Relaxed structures from a DFT study of the Si vacancy on Si-terminated MnP-type RhSi(001)

They can include metastable forms and reference structures, such as a clean host or a free molecule. Learned potentials proposed many of the starting structures, and made any amorphous part.

A slab (Rh36Si35), relaxed in r2SCAN with the first 30 atoms held:
71
Lattice="9.2694 -5.5444 0 9.2694 5.5444 0 0 0 24" pbc="T T F"
Si 3.862 -1.019 6.5
Si 6.952 -1.019 6.5
Si 10.042 -1.019 6.5
Si 13.132 -1.019 6.5
Si 16.221 -1.019 6.5
Si 10.042 4.525 6.5
Rh 5.407 -2.761 7.429
Rh 8.497 -2.761 7.429
Rh 11.587 -2.761 7.429
Rh 5.407 2.784 7.429
Rh 8.497 2.784 7.429
Rh 11.587 2.784 7.429
Rh 2.317 0.012 8.035
Rh 5.407 0.011 8.035
Rh 8.497 0.011 8.035
Rh 11.587 0.012 8.035
Rh 14.677 0.012 8.035
Rh 17.766 0.011 8.035
Si 6.952 -3.791 8.964
Si 10.042 -3.791 8.964
Si 3.862 1.753 8.964
Si 6.952 1.753 8.964
Si 10.042 1.753 8.964
Si 13.132 1.753 8.964
Si 5.407 -1.753 9.689
Si 8.497 -1.753 9.689
Si 11.587 -1.753 9.689
Si 14.677 -1.753 9.689
Si 8.497 3.791 9.689
Si 11.587 3.791 9.689
Rh 0.772 -0.031 10.605
Rh 3.865 -0.026 10.64
Rh 6.965 -0.029 10.637
Rh 10.042 -0.027 10.629
Rh 13.119 -0.029 10.637
Rh 16.218 -0.026 10.64
Rh 6.94 -2.807 11.187
Rh 10.042 -2.8 11.18
Rh 13.144 -2.807 11.187
Rh 6.966 2.743 11.194
Rh 10.042 2.744 11.188
Rh 13.117 2.743 11.194
Si 8.519 -4.502 12.143
Si 2.295 1.043 12.143
Si 5.421 1.027 12.153
Si 8.509 1.025 12.16
Si 11.575 1.025 12.16
Si 14.662 1.027 12.153
Si 10.042 4.509 12.835
Si 6.981 -1.08 12.869
Si 10.042 -1.09 12.871
Si 13.103 -1.08 12.868
Si 3.858 -1.047 12.868
Si 16.225 -1.047 12.868
Rh 8.457 -2.73 13.717
Rh 11.627 -2.73 13.717
Rh 5.354 -2.75 13.793
Rh 5.461 2.794 13.793
Rh 8.532 2.791 13.778
Rh 11.552 2.791 13.778
Rh 2.343 0 14.234
Rh 17.741 -0.001 14.235
Rh 5.435 0.013 14.321
Rh 8.529 0.016 14.34
Rh 11.555 0.016 14.339
Rh 14.649 0.013 14.321
Si 7.003 -3.92 15.049
Si 3.811 1.625 15.049
Si 6.986 1.6 15.131
Si 13.098 1.6 15.131
Si 10.042 1.616 15.197
